Relaxed structures: P6222 NbSi2(10-11) on Fm-3m Au(111)

3 cells of NbSi2(10-11) on 15 of Au(111), with [01-1-1] along [3-41]; the film is strained by +1.3% and −2.8% in the plane and +0.6% along its normal. The learned potential PET-MAD placed the film on the substrate, for up to three pairs of terminations. DFT then relaxed up to 6 Å on each side of the interface, with the rest of the substrate held and the rest of the film rigid, and the same atoms of each slab alone.

The interface (75 Au, 36 Nb and 72 Si atoms), relaxed in r2SCAN+rVV10:
183
Lattice="-2.9074 10.0714 0 -10.1757 -2.5178 0 0 0 38.4" pbc="T T F"
Au -10.174 -0.842 6.852
Au -7.267 -0.842 6.852
Au -4.359 -0.842 6.852
Au -8.721 1.676 6.852
Au -5.813 1.676 6.852
Au -2.906 1.676 6.852
Au -10.174 4.194 6.852
Au -7.267 4.194 6.852
Au -4.359 4.194 6.852
Au -1.452 4.194 6.852
Au -11.628 6.712 6.852
Au -8.721 6.711 6.852
Au -5.813 6.711 6.852
Au -2.906 6.711 6.852
Au -4.359 9.229 6.852
Au -8.722 -0.004 9.28
Au -5.814 -0.004 9.28
Au -2.907 -0.004 9.28
Au -10.176 2.514 9.28
Au -7.268 2.514 9.28
Au -4.361 2.514 9.28
Au -1.454 2.514 9.28
Au -11.629 5.032 9.28
Au -8.722 5.032 9.28
Au -5.814 5.032 9.28
Au -2.907 5.032 9.28
Au -10.176 7.55 9.28
Au -7.268 7.55 9.28
Au -4.361 7.55 9.28
Au -2.907 10.067 9.28
Au -8.722 -1.679 11.651
Au -10.176 0.839 11.651
Au -7.268 0.839 11.651
Au -4.361 0.839 11.651
Au -1.454 0.839 11.651
Au -11.629 3.357 11.651
Au -8.722 3.357 11.651
Au -5.815 3.357 11.651
Au -2.907 3.357 11.651
Au -10.176 5.875 11.651
Au -7.268 5.875 11.651
Au -4.361 5.875 11.651
Au -8.722 8.393 11.651
Au -5.815 8.393 11.651
Au -2.907 8.393 11.651
Au -5.826 6.776 13.95
Au -10.179 -0.841 13.978
Au -4.386 -0.792 14.05
Au -8.703 1.701 13.989
Au -4.287 4.143 13.985
Au -10.14 4.191 13.998
Au -7.274 4.197 13.986
Au -1.468 4.179 14.049
Au -11.542 6.699 13.954
Au -4.333 9.226 13.976
Au -7.254 -0.854 14.102
Au -2.89 1.646 14.062
Au -5.827 1.703 14.085
Au -8.706 6.741 14.101
Au -2.915 6.654 14.072
Au -5.688 5.051 16.124
Au -12.836 7.471 16.248
Au -8.836 0.074 16.286
Au -11.537 5.003 16.315
Au -2.916 -0.025 16.449
Au -10.33 2.533 16.374
Au -4.386 7.598 16.376
Au -7.295 7.692 16.445
Au -5.917 0.16 16.529
Au -4.312 2.439 16.487
Au -1.448 2.48 16.495
Au -8.683 5.138 16.503
Au -7.209 2.711 16.592
Au -10.139 7.579 16.887
Au -2.978 5.19 16.952
Si -1.171 0.351 18.154
Si -8.889 1.906 18.218
Si -6.529 6.125 18.168
Si -2.924 2.899 18.58
Si -10.668 4.502 18.641
Si -8.284 8.656 18.599
Nb -7.654 -0.326 18.745
Nb -5.251 3.91 18.683
Nb -2.797 8.114 18.658
Nb -5.767 8.582 19.159
Nb -10.622 0.205 19.273
Nb -8.173 4.363 19.266
Nb -4.799 0.989 19.716
Si -4.63 6.352 19.719
Si -9.484 -2.052 19.763
Si -7.03 2.123 19.778
Nb -2.361 5.224 19.79
Nb -10.116 6.903 19.789
Si -2.313 0.964 20.255
Si -10.048 2.636 20.272
Si -7.624 6.829 20.278
Si -3.941 8.936 20.942
Si -6.599 -0.698 21.006
Si -8.77 0.542 20.996
Si -4.177 3.5 20.973
Si -6.34 4.741 20.974
Si -11.94 5.187 20.983
Si -4.168 -0.725 21.566
Si -1.755 3.478 21.599
Si -9.509 5.143 21.594
Nb -0.49 1.286 22.11
Si -6.031 1.62 22.07
Nb -8.224 2.967 22.116
Si -3.624 5.82 22.069
Nb -5.807 7.164 22.114
Si -11.378 7.5 22.083
Nb -3.535 1.686 22.704
Nb -11.296 3.369 22.72
Nb -8.867 7.559 22.707
Si -2.354 -0.517 23.331
Nb -7.842 -0.043 23.316
Si -10.102 1.166 23.339
Nb -5.423 4.148 23.302
Si -7.678 5.363 23.338
Nb -3.004 8.349 23.296
Si -5.331 -0.077 23.836
Si -2.908 4.12 23.836
Si -10.661 5.798 23.836
Si -9.656 -1.73 24.492
Si -1.645 2.034 24.462
Si -7.233 2.467 24.492
Si -9.398 3.712 24.462
Si -4.81 6.663 24.492
Si -6.975 7.909 24.462
Si -7.221 -1.781 25.115
Si -4.798 2.416 25.115
Si -2.375 6.612 25.115
Si -9.095 0.605 25.616
Si -6.672 4.801 25.616
Si -4.249 8.998 25.616
Nb -3.521 0.251 25.655
Nb -11.274 1.929 25.655
Nb -8.851 6.126 25.655
Nb -6.602 0.648 26.238
Nb -4.179 4.845 26.238
Nb -11.932 6.523 26.238
Nb -0.72 1.438 26.813
Si -2.971 2.656 26.825
Nb -8.473 3.117 26.813
Si -10.724 4.335 26.825
Nb -6.05 7.313 26.813
Si -8.301 8.531 26.825
Si -8.409 -1.101 27.359
Si -5.986 3.095 27.359
Si -3.564 7.291 27.359
Si -2.553 -0.238 28.027
Si -4.695 1.018 27.962
Si -10.306 1.441 28.027
Si -2.272 5.214 27.962
Si -7.883 5.637 28.027
Si -10.025 6.893 27.962
Si -7.902 1.403 28.658
Si -5.479 5.6 28.658
Si -3.056 9.796 28.658
Nb -6.556 -0.777 29.087
Si -1.945 2.131 29.106
Nb -4.133 3.42 29.087
Si -9.698 3.81 29.106
Nb -11.886 5.098 29.087
Si -7.275 8.006 29.106
Nb -9.617 -0.357 29.795
Nb -7.194 3.84 29.795
Nb -4.771 8.036 29.795
Si -6.048 1.571 30.142
Si -3.625 5.767 30.142
Si -11.378 7.446 30.142
Nb -3.806 0.441 30.315
Nb -1.383 4.638 30.315
Nb -9.136 6.316 30.315
Si -1.315 0.598 30.927
Si -9.068 2.276 30.927
Si -6.645 6.473 30.927
Si -2.831 2.699 31.433
Si -10.584 4.377 31.433
Si -8.161 8.574 31.433
Si -7.603 -1.06 31.575
Si -5.18 3.137 31.575
Si -2.757 7.333 31.575

The strained slab of P6222 NbSi2(10-11) alone (36 Nb and 72 Si atoms), relaxed in r2SCAN+rVV10:
108
Lattice="-2.9074 10.0714 0 -10.1757 -2.5178 0 0 0 26.88" pbc="T T F"
Si -1.187 0.319 6.722
Si -8.94 1.998 6.722
Si -6.517 6.194 6.722
Nb -7.644 -0.245 7.271
Si -2.974 2.777 7.268
Nb -5.222 3.951 7.271
Si -10.727 4.456 7.268
Nb -2.799 8.148 7.271
Si -8.304 8.652 7.268
Nb -10.646 0.211 7.849
Nb -8.224 4.407 7.849
Nb -5.801 8.603 7.849
Si -9.47 -2.031 8.233
Si -7.047 2.165 8.233
Si -4.624 6.362 8.233
Nb -4.794 0.997 8.369
Nb -2.371 5.193 8.369
Nb -10.124 6.872 8.369
Si -2.278 0.946 8.831
Si -10.031 2.625 8.831
Si -7.609 6.821 8.831
Si -8.747 0.56 9.527
Si -6.324 4.756 9.527
Si -3.902 8.953 9.527
Si -6.607 -0.701 9.561
Si -4.184 3.496 9.561
Si -11.937 5.174 9.561
Si -4.174 -0.737 10.17
Si -1.752 3.46 10.17
Si -9.505 5.138 10.17
Si -6.053 1.612 10.635
Si -3.63 5.808 10.635
Si -11.383 7.487 10.635
Nb -0.472 1.291 10.695
Nb -8.225 2.97 10.695
Nb -5.802 7.166 10.695
Nb -3.55 1.684 11.302
Nb -11.302 3.363 11.302
Nb -8.88 7.559 11.302
Si -2.349 -0.51 11.914
Nb -7.852 -0.05 11.882
Si -10.102 1.169 11.914
Nb -5.429 4.147 11.882
Si -7.68 5.365 11.914
Nb -3.006 8.343 11.882
Si -5.334 -0.077 12.415
Si -2.911 4.119 12.415
Si -10.664 5.798 12.415
Si -1.648 2.033 13.041
Si -9.401 3.712 13.041
Si -6.978 7.908 13.041
Si -9.659 -1.73 13.071
Si -7.236 2.466 13.071
Si -4.813 6.662 13.071
Si -7.224 -1.782 13.694
Si -4.801 2.415 13.694
Si -2.378 6.611 13.694
Nb -3.524 0.25 14.234
Si -9.098 0.604 14.195
Nb -11.277 1.929 14.234
Si -6.675 4.8 14.195
Nb -8.854 6.125 14.234
Si -4.252 8.997 14.195
Nb -6.605 0.647 14.818
Nb -4.182 4.844 14.818
Nb -11.935 6.522 14.818
Nb -0.723 1.437 15.393
Si -2.974 2.656 15.404
Nb -8.475 3.116 15.393
Si -10.727 4.334 15.404
Nb -6.053 7.312 15.393
Si -8.304 8.531 15.404
Si -8.412 -1.102 15.938
Si -5.989 3.094 15.938
Si -3.566 7.291 15.938
Si -4.698 1.017 16.541
Si -2.275 5.213 16.541
Si -10.028 6.892 16.541
Si -2.556 -0.238 16.607
Si -10.309 1.44 16.607
Si -7.886 5.636 16.607
Si -7.904 1.403 17.237
Si -5.482 5.599 17.237
Si -3.059 9.795 17.237
Nb -6.559 -0.777 17.667
Si -1.948 2.13 17.686
Nb -4.136 3.419 17.667
Si -9.7 3.809 17.686
Nb -11.889 5.098 17.667
Si -7.278 8.005 17.686
Nb -9.62 -0.357 18.374
Nb -7.197 3.839 18.374
Nb -4.774 8.036 18.374
Si -6.051 1.57 18.721
Si -3.628 5.766 18.721
Si -11.381 7.445 18.721
Nb -3.809 0.441 18.895
Nb -1.386 4.637 18.895
Nb -9.139 6.316 18.895
Si -1.317 0.597 19.506
Si -9.07 2.275 19.506
Si -6.647 6.472 19.506
Si -2.834 2.698 20.012
Si -10.587 4.377 20.012
Si -8.164 8.573 20.012
Si -7.606 -1.06 20.155
Si -5.183 3.136 20.155
Si -2.76 7.332 20.155

The interface (75 Au, 36 Nb and 72 Si atoms), relaxed in r2SCAN+rVV10:
183
Lattice="-2.9074 10.0714 0 -10.1757 -2.5178 0 0 0 38.4" pbc="T T F"
Au -10.174 -0.842 6.814
Au -7.267 -0.842 6.814
Au -4.359 -0.842 6.814
Au -8.721 1.676 6.814
Au -5.813 1.676 6.814
Au -2.906 1.676 6.814
Au -10.174 4.194 6.814
Au -7.267 4.194 6.814
Au -4.359 4.194 6.814
Au -1.452 4.194 6.814
Au -11.628 6.712 6.814
Au -8.721 6.711 6.814
Au -5.813 6.711 6.814
Au -2.906 6.711 6.814
Au -4.359 9.229 6.814
Au -8.722 -0.004 9.242
Au -5.814 -0.004 9.242
Au -2.907 -0.004 9.242
Au -10.176 2.514 9.242
Au -7.268 2.514 9.242
Au -4.361 2.514 9.242
Au -1.454 2.514 9.242
Au -11.629 5.032 9.242
Au -8.722 5.032 9.242
Au -5.814 5.032 9.242
Au -2.907 5.032 9.242
Au -10.176 7.55 9.242
Au -7.268 7.55 9.242
Au -4.361 7.55 9.242
Au -2.907 10.067 9.242
Au -8.722 -1.679 11.613
Au -10.176 0.839 11.613
Au -7.268 0.839 11.613
Au -4.361 0.839 11.613
Au -1.454 0.839 11.613
Au -11.629 3.357 11.613
Au -8.722 3.357 11.613
Au -5.815 3.357 11.613
Au -2.907 3.357 11.613
Au -10.176 5.875 11.613
Au -7.268 5.875 11.613
Au -4.361 5.875 11.613
Au -8.722 8.393 11.613
Au -5.815 8.393 11.613
Au -2.907 8.393 11.613
Au -5.871 6.722 13.774
Au -10.13 -0.856 13.904
Au -7.155 -0.843 13.926
Au -7.283 4.091 13.88
Au -4.337 9.252 13.878
Au -8.767 1.619 13.953
Au -4.264 4.134 13.966
Au -10.24 4.18 14.005
Au -1.45 4.264 14.008
Au -8.726 6.768 14.012
Au -2.904 1.645 14.119
Au -5.755 1.663 14.073
Au -11.559 6.684 14.112
Au -4.3 -0.814 14.246
Au -2.912 6.748 14.245
Au -5.778 5.145 15.993
Au -4.944 7.698 16.098
Au -0.162 -0.023 16.238
Au -1.214 2.624 16.232
Au -8.683 4.998 16.183
Au -8.405 -0.445 16.296
Au -7.543 2.39 16.276
Au -5.807 0.253 16.65
Au -3.039 4.904 16.561
Au -7.802 7.632 16.612
Au -10.442 2.892 16.652
Au -3.08 0.657 16.834
Au -10.525 7.018 16.843
Au -4.872 2.943 17.394
Au -2.308 7.502 17.374
Si -9.695 0.79 17.907
Si -6.994 4.582 17.943
Si -4.575 8.976 17.992
Si -2.291 3.369 18.427
Si -9.951 5.054 18.413
Si -4.442 -0.849 18.478
Nb -0.833 1.181 18.946
Nb -6.09 6.952 18.937
Si -6.351 1.573 19.001
Nb -8.562 2.818 19.001
Si -3.885 5.8 19.018
Si -11.689 7.52 19.036
Nb -11.591 3.28 19.541
Nb -9.179 7.472 19.527
Nb -3.826 1.559 19.616
Nb -8.196 -0.151 20.069
Nb -5.734 4.018 20.147
Si -8.028 5.255 20.134
Nb -3.303 8.228 20.132
Si -2.662 -0.653 20.235
Si -10.481 1.044 20.197
Si -5.676 -0.2 20.585
Si -10.98 5.715 20.617
Si -3.248 4.025 20.659
Si -9.995 -1.839 21.301
Si -1.974 1.922 21.301
Si -7.553 2.365 21.323
Si -9.73 3.61 21.287
Si -5.13 6.546 21.306
Si -7.301 7.773 21.269
Si -2.7 6.507 21.949
Si -10.453 8.2 21.917
Si -5.13 2.3 21.958
Si -9.406 0.479 22.423
Si -7 4.678 22.424
Nb -3.866 0.128 22.47
Nb -1.433 4.339 22.472
Nb -9.185 6.026 22.456
Si -4.568 8.872 22.455
Nb -12.245 6.422 23.047
Nb -6.921 0.541 23.053
Nb -4.499 4.739 23.058
Nb -1.05 1.322 23.637
Nb -8.802 3.001 23.637
Nb -6.38 7.197 23.637
Si -3.29 2.544 23.677
Si -11.043 4.222 23.677
Si -8.62 8.419 23.677
Si -8.715 -1.221 24.177
Si -6.293 2.976 24.177
Si -3.87 7.172 24.177
Si -2.865 -0.356 24.833
Si -5.03 0.89 24.803
Si -10.618 1.323 24.833
Si -2.607 5.086 24.803
Si -8.195 5.519 24.833
Si -10.36 6.765 24.803
Si -8.183 1.272 25.456
Si -5.76 5.468 25.456
Si -3.337 9.664 25.456
Nb -6.906 -0.893 25.996
Si -2.303 1.979 25.957
Nb -4.483 3.303 25.996
Si -10.056 3.657 25.957
Nb -12.236 4.982 25.996
Si -7.633 7.854 25.957
Nb -9.982 -0.497 26.567
Nb -7.56 3.699 26.567
Nb -5.137 7.896 26.567
Nb -4.098 0.283 27.145
Nb -1.675 4.48 27.145
Nb -9.428 6.158 27.145
Si -6.373 1.525 27.152
Si -3.951 5.721 27.152
Si -11.704 7.4 27.152
Si -1.592 0.285 27.721
Si -9.345 1.964 27.721
Si -6.922 6.16 27.721
Si -5.926 -1.386 28.335
Si -8.102 -0.138 28.329
Si -3.503 2.81 28.335
Si -5.68 4.058 28.329
Si -11.256 4.489 28.335
Si -3.257 8.255 28.329
Si -1.046 2.751 28.995
Si -8.799 4.429 28.995
Si -6.376 8.626 28.995
Si -5.362 0.93 29.28
Si -2.939 5.126 29.28
Si -10.692 6.805 29.28
Nb -9.925 -1.935 29.505
Nb -7.502 2.261 29.505
Nb -5.079 6.458 29.505
Nb -2.894 1.032 30.076
Nb -10.647 2.711 30.076
Nb -8.224 6.907 30.076
Nb -7.129 -0.744 30.615
Si -9.323 0.556 30.644
Nb -4.706 3.452 30.615
Si -6.9 4.752 30.644
Nb -2.283 7.648 30.615
Si -4.477 8.948 30.644
Si -4.439 -0.891 31.217
Si -2.017 3.305 31.217
Si -9.77 4.984 31.217
Si -5.596 1.207 31.592
Si -3.173 5.404 31.592
Si -10.926 7.082 31.592

The strained slab of P6222 NbSi2(10-11) alone (36 Nb and 72 Si atoms), relaxed in r2SCAN+rVV10:
108
Lattice="-2.9074 10.0714 0 -10.1757 -2.5178 0 0 0 26.88" pbc="T T F"
Si -10.041 0.888 6.596
Si -7.619 5.085 6.597
Si -5.195 9.281 6.596
Si -4.692 -0.81 7.051
Si -2.269 3.386 7.051
Si -10.023 5.065 7.051
Nb -0.848 1.108 7.607
Si -6.342 1.602 7.608
Nb -8.601 2.786 7.607
Si -3.919 5.798 7.608
Nb -6.178 6.983 7.607
Si -11.672 7.477 7.607
Nb -3.834 1.517 8.154
Nb -11.587 3.196 8.154
Nb -9.164 7.392 8.154
Nb -8.209 -0.151 8.694
Nb -5.786 4.045 8.694
Nb -3.364 8.242 8.694
Si -10.498 0.978 8.909
Si -8.075 5.174 8.909
Si -5.652 9.371 8.909
Si -5.712 -0.225 9.239
Si -3.289 3.971 9.239
Si -11.042 5.65 9.239
Si -9.994 -1.884 9.922
Si -1.993 1.889 9.894
Si -7.571 2.312 9.922
Si -9.746 3.568 9.894
Si -5.148 6.509 9.922
Si -7.323 7.764 9.894
Si -5.14 2.3 10.525
Si -2.717 6.496 10.525
Si -10.47 8.175 10.525
Nb -3.89 0.114 11.092
Si -9.421 0.454 11.073
Nb -1.468 4.311 11.092
Si -6.998 4.651 11.073
Nb -9.22 5.989 11.092
Si -4.575 8.847 11.073
Nb -6.937 0.515 11.678
Nb -4.514 4.712 11.679
Nb -12.267 6.39 11.679
Nb -1.072 1.297 12.26
Si -3.312 2.518 12.299
Nb -8.825 2.975 12.26
Si -11.065 4.197 12.299
Nb -6.402 7.172 12.26
Si -8.643 8.393 12.299
Si -8.737 -1.246 12.8
Si -6.315 2.95 12.8
Si -3.892 7.147 12.8
Si -5.052 0.864 13.426
Si -2.629 5.061 13.426
Si -10.382 6.739 13.426
Si -2.887 -0.381 13.455
Si -10.64 1.297 13.455
Si -8.217 5.494 13.455
Si -8.205 1.246 14.078
Si -5.782 5.442 14.078
Si -3.359 9.639 14.078
Nb -6.928 -0.919 14.619
Si -2.325 1.953 14.58
Nb -4.505 3.278 14.619
Si -10.078 3.632 14.58
Nb -12.258 4.956 14.619
Si -7.656 7.828 14.58
Nb -10.005 -0.522 15.189
Nb -7.582 3.674 15.189
Nb -5.159 7.87 15.189
Nb -4.12 0.258 15.767
Si -6.396 1.5 15.774
Nb -1.697 4.454 15.767
Si -3.973 5.696 15.774
Nb -9.45 6.133 15.767
Si -11.726 7.374 15.774
Si -1.614 0.26 16.343
Si -9.367 1.938 16.343
Si -6.944 6.135 16.343
Si -5.948 -1.411 16.958
Si -8.124 -0.164 16.952
Si -3.525 2.785 16.958
Si -5.702 4.033 16.952
Si -11.278 4.463 16.958
Si -3.279 8.229 16.952
Si -1.068 2.725 17.618
Si -8.821 4.404 17.618
Si -6.398 8.6 17.618
Si -5.384 0.904 17.903
Si -2.961 5.101 17.903
Si -10.714 6.779 17.903
Nb -9.947 -1.961 18.128
Nb -7.524 2.236 18.128
Nb -5.101 6.432 18.128
Nb -2.916 1.007 18.699
Nb -10.669 2.686 18.699
Nb -8.246 6.882 18.699
Nb -7.151 -0.77 19.238
Nb -4.728 3.426 19.238
Nb -2.305 7.623 19.238
Si -9.345 0.53 19.267
Si -6.922 4.726 19.267
Si -4.499 8.923 19.267
Si -4.462 -0.916 19.839
Si -2.039 3.28 19.839
Si -9.792 4.958 19.839
Si -5.618 1.182 20.215
Si -3.196 5.378 20.215
Si -10.948 7.057 20.215

The interface (75 Au, 36 Nb and 72 Si atoms), relaxed in r2SCAN+rVV10:
183
Lattice="-2.9074 10.0714 0 -10.1757 -2.5178 0 0 0 38.4" pbc="T T F"
Au -10.174 -0.842 6.893
Au -7.267 -0.842 6.893
Au -4.359 -0.842 6.893
Au -8.721 1.676 6.893
Au -5.813 1.676 6.893
Au -2.906 1.676 6.893
Au -10.174 4.194 6.893
Au -7.267 4.194 6.893
Au -4.359 4.194 6.893
Au -1.452 4.194 6.893
Au -11.628 6.712 6.893
Au -8.721 6.711 6.893
Au -5.813 6.711 6.893
Au -2.906 6.711 6.893
Au -4.359 9.229 6.893
Au -8.722 -0.004 9.321
Au -5.814 -0.004 9.321
Au -2.907 -0.004 9.321
Au -10.176 2.514 9.321
Au -7.268 2.514 9.321
Au -4.361 2.514 9.321
Au -1.454 2.514 9.321
Au -11.629 5.032 9.321
Au -8.722 5.032 9.321
Au -5.814 5.032 9.321
Au -2.907 5.032 9.321
Au -10.176 7.55 9.321
Au -7.268 7.55 9.321
Au -4.361 7.55 9.321
Au -2.907 10.067 9.321
Au -8.722 -1.679 11.692
Au -10.176 0.839 11.692
Au -7.268 0.839 11.692
Au -4.361 0.839 11.692
Au -1.454 0.839 11.692
Au -11.629 3.357 11.692
Au -8.722 3.357 11.692
Au -5.815 3.357 11.692
Au -2.907 3.357 11.692
Au -10.176 5.875 11.692
Au -7.268 5.875 11.692
Au -4.361 5.875 11.692
Au -8.722 8.393 11.692
Au -5.815 8.393 11.692
Au -2.907 8.393 11.692
Au -7.187 -0.853 13.949
Au -4.293 -0.876 14.037
Au -10.235 -0.789 14.03
Au -4.307 4.107 13.978
Au -10.215 4.217 14.038
Au -3.044 6.607 14.04
Au -5.893 6.702 14.027
Au -11.604 6.861 14.019
Au -2.893 1.65 14.086
Au -8.756 1.725 14.097
Au -5.872 1.706 14.062
Au -7.366 4.193 14.058
Au -4.328 9.185 14.081
Au -1.463 4.232 14.196
Au -8.743 6.737 14.323
Au -5.719 4.937 16.148
Au -11.822 5.145 16.072
Au -8.611 -0.143 16.18
Au -5.757 -0.144 16.273
Au -4.471 2.426 16.427
Au -0.234 0.231 16.46
Au -4.876 7.552 16.519
Au -3.044 0.109 16.561
Au -1.663 2.701 16.613
Au -8.94 4.9 16.579
Au -10.327 2.543 16.666
Au -7.365 2.481 16.664
Au -7.731 7.399 16.957
Au -2.897 5.582 17.322
Au -10.598 7.374 17.331
Si -9.545 0.843 18.238
Si -4.744 4.033 18.23
Si -7.043 5.223 18.209
Si -7.218 -0.268 18.255
Si -12.519 5.633 18.281
Si -4.538 9.255 18.306
Si -4.705 -0.319 18.741
Si -2.256 3.783 18.867
Si -10.02 5.49 18.891
Si -6.557 2.021 19.184
Nb -8.722 3.329 19.29
Nb -0.977 1.62 19.386
Si -4.143 6.284 19.442
Nb -6.274 7.568 19.412
Si -8.977 -2.107 19.474
Nb -4.062 2.114 19.866
Nb -9.345 7.975 19.944
Nb -11.791 3.785 19.971
Si -2.855 -0.088 20.497
Nb -8.339 0.365 20.517
Si -10.591 1.578 20.504
Nb -5.934 4.567 20.482
Si -8.168 5.781 20.531
Nb -3.481 8.747 20.566
Si -5.831 0.355 21.025
Si -3.417 4.533 21.051
Si -11.146 6.215 21.073
Si -7.72 2.859 21.646
Si -10.158 -1.3 21.724
Si -2.171 2.421 21.66
Si -9.876 4.113 21.664
Si -5.312 7.081 21.732
Si -7.468 8.339 21.677
Si -7.713 -1.371 22.34
Si -5.308 2.823 22.308
Si -2.875 7.007 22.352
Si -9.598 0.998 22.834
Si -7.173 5.187 22.824
Si -4.76 9.402 22.837
Nb -4.032 0.67 22.867
Nb -1.602 4.852 22.862
Nb -9.344 6.538 22.87
Nb -7.101 1.068 23.45
Nb -4.677 5.255 23.456
Nb -12.431 6.938 23.462
Nb -1.227 1.843 24.04
Nb -8.98 3.521 24.04
Nb -6.557 7.718 24.04
Si -5.891 -1.132 24.079
Si -3.468 3.064 24.079
Si -11.221 4.743 24.079
Si -8.893 -0.7 24.58
Si -6.47 3.496 24.58
Si -4.047 7.693 24.58
Si -3.042 0.165 25.235
Si -5.207 1.41 25.206
Si -10.795 1.844 25.235
Si -2.784 5.607 25.206
Si -8.373 6.04 25.235
Si -10.537 7.285 25.206
Si -0.607 0.114 25.858
Si -8.36 1.792 25.858
Si -5.938 5.989 25.858
Si -2.48 2.504 26.34
Si -10.233 4.183 26.34
Si -7.81 8.379 26.34
Nb -7.083 -0.374 26.37
Nb -4.66 3.822 26.37
Nb -12.413 5.501 26.37
Nb -10.163 0.02 26.954
Nb -7.74 4.216 26.954
Nb -5.317 8.413 26.954
Nb -4.284 0.824 27.541
Nb -1.861 5.02 27.541
Nb -9.614 6.698 27.541
Si -8.953 -2.167 27.624
Si -6.53 2.029 27.624
Si -4.108 6.225 27.624
Si -1.792 0.809 28.077
Si -9.545 2.488 28.077
Si -7.122 6.684 28.077
Si -6.126 -0.843 28.711
Si -8.296 0.384 28.713
Si -3.703 3.354 28.711
Si -5.874 4.581 28.713
Si -11.456 5.032 28.711
Si -3.451 8.777 28.713
Si -3.69 -0.894 29.406
Si -1.267 3.302 29.406
Si -9.02 4.981 29.406
Nb -10.159 -1.401 29.869
Nb -7.736 2.795 29.869
Nb -5.313 6.991 29.869
Si -5.577 1.516 30.149
Si -3.154 5.713 30.149
Si -10.907 7.391 30.149
Nb -3.058 1.55 30.4
Nb -10.811 3.228 30.4
Nb -8.388 7.424 30.4
Nb -7.338 -0.241 30.969
Si -9.524 1.064 31.013
Nb -4.915 3.956 30.969
Si -7.101 5.261 31.013
Nb -2.492 8.152 30.969
Si -4.678 9.457 31.013
Si -4.763 -0.261 31.549
Si -2.34 3.936 31.549
Si -10.093 5.614 31.549

The strained slab of P6222 NbSi2(10-11) alone (36 Nb and 72 Si atoms), relaxed in r2SCAN+rVV10:
108
Lattice="-2.9074 10.0714 0 -10.1757 -2.5178 0 0 0 26.88" pbc="T T F"
Si -8.291 -0.629 6.622
Si -5.87 3.567 6.621
Si -3.447 7.763 6.621
Si -2.031 -0.492 6.827
Si -9.784 1.186 6.827
Si -7.362 5.383 6.827
Si -4.652 -0.27 7.413
Si -2.229 3.927 7.413
Si -9.982 5.605 7.413
Nb -1.015 1.704 7.962
Nb -8.768 3.382 7.962
Nb -6.345 7.579 7.962
Si -9.108 -2.205 8.083
Si -6.685 1.991 8.083
Si -4.262 6.188 8.083
Nb -4.149 2.163 8.475
Nb -11.902 3.842 8.475
Nb -9.479 8.039 8.475
Si -2.929 -0.029 9.152
Nb -8.457 0.388 9.168
Si -10.682 1.649 9.152
Nb -6.034 4.585 9.167
Si -8.259 5.846 9.152
Nb -3.611 8.781 9.168
Si -5.91 0.335 9.619
Si -3.487 4.531 9.618
Si -11.24 6.21 9.618
Si -2.235 2.462 10.243
Si -9.988 4.141 10.243
Si -7.565 8.337 10.243
Si -10.243 -1.289 10.32
Si -7.821 2.907 10.32
Si -5.398 7.104 10.32
Si -7.813 -1.356 10.929
Si -5.39 2.84 10.929
Si -2.967 7.036 10.929
Si -9.692 1.013 11.441
Si -7.269 5.209 11.441
Si -4.847 9.406 11.441
Nb -4.122 0.681 11.472
Nb -1.699 4.878 11.472
Nb -9.452 6.556 11.472
Nb -7.193 1.081 12.062
Nb -4.77 5.278 12.062
Nb -12.523 6.956 12.062
Nb -1.33 1.86 12.647
Nb -9.083 3.539 12.647
Nb -6.66 7.735 12.647
Si -5.994 -1.115 12.686
Si -3.571 3.082 12.686
Si -11.324 4.76 12.686
Si -8.996 -0.683 13.186
Si -6.573 3.514 13.186
Si -4.15 7.71 13.186
Si -3.145 0.182 13.842
Si -5.31 1.428 13.812
Si -10.898 1.861 13.842
Si -2.887 5.624 13.812
Si -8.475 6.057 13.842
Si -10.64 7.303 13.812
Si -0.71 0.131 14.465
Si -8.463 1.81 14.465
Si -6.041 6.006 14.465
Si -2.583 2.522 14.947
Si -10.336 4.2 14.947
Si -7.913 8.397 14.947
Nb -7.186 -0.357 14.977
Nb -4.763 3.839 14.977
Nb -2.34 8.036 14.977
Nb -10.266 0.037 15.561
Nb -7.843 4.234 15.561
Nb -5.42 8.43 15.561
Nb -4.387 0.841 16.148
Nb -1.964 5.037 16.148
Nb -9.717 6.716 16.148
Si -9.056 -2.15 16.231
Si -6.633 2.046 16.231
Si -4.211 6.243 16.231
Si -1.895 0.827 16.684
Si -9.648 2.505 16.684
Si -7.225 6.702 16.684
Si -6.229 -0.825 17.318
Si -8.399 0.402 17.32
Si -3.806 3.371 17.318
Si -5.976 4.598 17.32
Si -11.559 5.05 17.318
Si -3.554 8.794 17.32
Si -3.793 -0.877 18.013
Si -1.37 3.319 18.013
Si -9.123 4.998 18.013
Nb -10.261 -1.384 18.476
Nb -7.839 2.812 18.476
Nb -5.416 7.009 18.476
Si -5.68 1.533 18.756
Si -3.257 5.73 18.756
Si -11.01 7.408 18.756
Nb -3.161 1.567 19.007
Nb -10.914 3.245 19.007
Nb -8.491 7.442 19.007
Nb -7.44 -0.223 19.575
Si -9.626 1.082 19.62
Nb -5.018 3.973 19.575
Si -7.204 5.278 19.62
Nb -2.595 8.169 19.575
Si -4.781 9.474 19.62
Si -4.866 -0.244 20.156
Si -2.443 3.953 20.156
Si -10.196 5.631 20.156
